Relaxed structures: P4/nmm LaCuOS(001) on P-3m1 SrZn2P2(10-11)

4 cells of LaCuOS(001) on 2 of SrZn2P2(10-11), with [100] along [1-210]; the film is strained by +2.6% and −0.3% in the plane and −1.3% along its normal. The learned potential PET-MAD placed the film on the substrate, for up to three pairs of terminations. DFT then relaxed up to 6 Å on each side of the interface, with the rest of the substrate held and the rest of the film rigid, and the same atoms of each slab alone.

The interface (24 Cu, 24 La, 24 O, 28 P, 24 S, 14 Sr and 28 Zn atoms), relaxed in r2SCAN+rVV10:
166
Lattice="4.0681 0 0 0 15.8147 0 0 0 60.48" pbc="T T F"
Zn 4.067 2.962 7.366
Zn 2.033 10.869 7.366
P 2.033 4.123 7.547
P 4.067 12.03 7.547
Sr 4.064 6.363 7.696
Sr 2.03 14.27 7.696
P 4.064 0.695 7.91
P 2.03 8.602 7.91
Zn 2.031 1.736 8.793
Zn 4.065 9.643 8.793
Zn 2.035 4.534 9.978
Zn 0.001 12.442 9.978
P 4.067 5.69 10.699
P 2.033 13.597 10.699
Sr 4.065 0.041 10.919
Sr 2.031 7.949 10.919
P 2.031 2.311 11.128
P 4.066 10.218 11.128
Zn 0 3.449 11.837
Zn 2.034 11.357 11.837
Zn 0 6.146 13.119
Zn 2.034 14.053 13.119
P 2.034 7.266 13.873
P 0 15.174 13.873
Sr 2.034 1.629 14.055
Sr 0 9.536 14.055
P 0 3.899 14.237
P 2.034 11.806 14.237
Zn 2.034 5.019 14.991
Zn 0 12.927 14.991
Zn 2.034 7.715 16.273
Zn 0 15.623 16.273
P 2.034 0.928 17.027
P 0 8.836 17.027
Sr 0 3.198 17.209
Sr 2.034 11.106 17.209
P 2.034 5.468 17.391
P 0 13.376 17.391
Zn 0 6.589 18.145
Zn 2.034 14.496 18.145
Zn 2.034 1.378 19.427
Zn 0 9.285 19.427
P 0 2.498 20.181
P 2.034 10.405 20.181
Sr 2.034 4.768 20.363
Sr 0 12.675 20.363
P 0 7.038 20.545
P 2.034 14.945 20.545
Zn 0 0.251 21.299
Zn 2.034 8.158 21.299
Zn 4.06 2.93 22.585
Zn 2.042 10.837 22.585
P 2.02 4.062 23.312
P 0.014 11.969 23.312
Sr 4.058 6.348 23.503
Sr 2.044 14.256 23.503
P 4.062 0.684 23.72
P 2.039 8.592 23.72
Zn 2.026 1.79 24.405
Zn 0.007 9.697 24.406
Zn 2.012 4.596 25.663
Zn 0.022 12.503 25.663
P 4.024 5.743 26.429
P 2.078 13.65 26.428
P 1.964 2.365 26.773
Sr 1.96 7.95 26.849
P 0.069 10.273 26.773
Sr 0.074 0.042 26.851
Zn 4.033 3.525 27.379
Zn 2.068 11.432 27.379
Cu 3.477 5.729 28.629
Cu 2.622 13.637 28.63
Cu 2.748 1.875 28.847
Cu 3.35 9.782 28.848
S 3.05 7.733 29.75
S 3.047 15.641 29.75
S 3.206 3.854 29.914
S 2.892 11.761 29.914
La 0.984 1.835 31.512
La 1.072 5.792 31.494
La 1.045 9.743 31.512
La 0.957 13.7 31.494
O 3.036 1.833 32.721
O 3.085 5.797 32.723
O 3.06 9.74 32.721
O 3.011 13.704 32.723
O 1.038 3.815 32.781
O 1.04 7.767 32.771
O 0.991 11.722 32.781
O 0.989 15.674 32.771
La 3.065 3.818 33.995
La 3.074 7.765 34
La 3.031 11.725 33.995
La 3.022 15.672 34
S 1.014 1.837 35.608
S 1.014 5.791 35.608
S 1.014 9.744 35.608
S 1.014 13.698 35.608
Cu 3.048 1.837 36.932
Cu 1.014 3.814 36.932
Cu 3.048 5.791 36.932
Cu 1.014 7.768 36.932
Cu 3.048 9.744 36.932
Cu 1.014 11.721 36.932
Cu 3.048 13.698 36.932
Cu 1.014 15.675 36.932
S 3.049 3.814 38.255
S 3.049 7.768 38.255
S 3.049 11.721 38.255
S 3.049 15.675 38.255
La 1.014 1.837 39.861
La 1.014 5.791 39.861
La 1.014 9.745 39.861
La 1.014 13.698 39.861
O 3.048 1.837 41.094
O 1.014 3.814 41.12
O 3.048 5.791 41.094
O 1.014 7.768 41.12
O 3.048 9.745 41.094
O 1.014 11.722 41.12
O 3.048 13.698 41.094
O 1.014 15.675 41.12
La 3.048 3.814 42.352
La 3.048 7.768 42.352
La 3.048 11.722 42.352
La 3.048 15.675 42.352
S 1.014 1.837 43.959
S 1.014 5.791 43.959
S 1.014 9.744 43.959
S 1.014 13.698 43.959
Cu 3.048 1.837 45.282
Cu 1.014 3.814 45.283
Cu 3.048 5.791 45.282
Cu 1.014 7.768 45.283
Cu 3.048 9.744 45.282
Cu 1.014 11.721 45.283
Cu 3.048 13.698 45.282
Cu 1.014 15.675 45.283
S 3.049 3.814 46.605
S 3.049 7.768 46.605
S 3.049 11.721 46.605
S 3.049 15.675 46.605
La 1.016 1.837 48.184
La 1.016 5.791 48.184
La 1.016 9.745 48.184
La 1.016 13.698 48.184
O 3.05 1.838 49.407
O 3.05 5.792 49.407
O 3.05 9.746 49.407
O 3.05 13.699 49.407
O 1.017 3.814 49.46
O 1.017 7.768 49.46
O 1.017 11.722 49.46
O 1.017 15.676 49.46
La 3.05 3.816 50.661
La 3.05 7.769 50.661
La 3.05 11.723 50.661
La 3.05 15.677 50.661
S 1.017 1.826 52.389
S 1.017 5.78 52.389
S 1.017 9.734 52.389
S 1.017 13.687 52.389
Cu 1.006 3.804 53.176
Cu 1.006 7.758 53.176
Cu 1.006 11.711 53.176
Cu 1.006 15.665 53.176

The strained slab of P4/nmm LaCuOS(001) alone (24 Cu, 24 La, 24 O and 24 S atoms), relaxed in r2SCAN+rVV10:
96
Lattice="4.0681 0 0 0 15.8147 0 0 0 38.4" pbc="T T F"
Cu 3.043 1.828 7.102
Cu 3.043 5.782 7.102
Cu 3.044 9.735 7.102
Cu 3.045 13.689 7.102
S 3.05 3.805 7.872
S 3.042 7.759 7.872
S 3.056 11.712 7.872
S 3.043 15.666 7.872
La 1.011 1.831 9.606
La 1.011 5.785 9.606
La 1.012 9.739 9.605
La 1.011 13.692 9.605
O 3.046 1.831 10.826
O 3.046 5.785 10.826
O 3.047 9.739 10.826
O 3.047 13.693 10.826
O 1.013 3.808 10.878
O 1.012 7.762 10.878
O 1.013 11.716 10.877
O 1.012 15.669 10.878
La 3.046 3.809 12.097
La 3.046 7.763 12.097
La 3.047 11.716 12.097
La 3.047 15.67 12.097
S 1.012 1.831 13.702
S 1.012 5.785 13.702
S 1.012 9.739 13.702
S 1.012 13.692 13.702
Cu 3.045 1.831 15.025
Cu 1.011 3.808 15.026
Cu 3.045 5.785 15.025
Cu 1.011 7.762 15.026
Cu 3.045 9.739 15.025
Cu 1.011 11.716 15.026
Cu 3.045 13.692 15.025
Cu 1.011 15.669 15.026
S 3.046 3.808 16.349
S 3.046 7.762 16.349
S 3.046 11.715 16.349
S 3.046 15.669 16.349
La 1.012 1.831 17.955
La 1.012 5.785 17.955
La 1.012 9.739 17.955
La 1.012 13.693 17.955
O 3.045 1.831 19.188
O 1.011 3.808 19.214
O 3.045 5.785 19.188
O 1.011 7.762 19.214
O 3.045 9.739 19.188
O 1.011 11.716 19.214
O 3.045 13.693 19.188
O 1.011 15.669 19.214
La 3.046 3.808 20.446
La 3.046 7.762 20.446
La 3.046 11.716 20.446
La 3.046 15.669 20.446
S 1.012 1.831 22.053
S 1.012 5.785 22.053
S 1.012 9.739 22.053
S 1.012 13.692 22.053
Cu 3.045 1.831 23.376
Cu 1.011 3.808 23.377
Cu 3.045 5.785 23.376
Cu 1.011 7.762 23.377
Cu 3.045 9.739 23.376
Cu 1.011 11.716 23.377
Cu 3.045 13.692 23.376
Cu 1.011 15.669 23.377
S 3.046 3.808 24.699
S 3.046 7.762 24.699
S 3.046 11.715 24.699
S 3.046 15.669 24.699
La 1.013 1.832 26.278
La 1.013 5.785 26.278
La 1.013 9.739 26.278
La 1.013 13.693 26.278
O 3.048 1.833 27.501
O 3.048 5.786 27.501
O 3.048 9.74 27.501
O 3.048 13.694 27.501
O 1.014 3.809 27.554
O 1.014 7.762 27.554
O 1.014 11.716 27.554
O 1.014 15.67 27.554
La 3.048 3.81 28.755
La 3.048 7.763 28.755
La 3.048 11.717 28.755
La 3.048 15.671 28.755
S 1.014 1.821 30.483
S 1.014 5.774 30.483
S 1.014 9.728 30.483
S 1.014 13.682 30.483
Cu 1.004 3.798 31.27
Cu 1.004 7.752 31.27
Cu 1.004 11.705 31.27
Cu 1.004 15.659 31.27
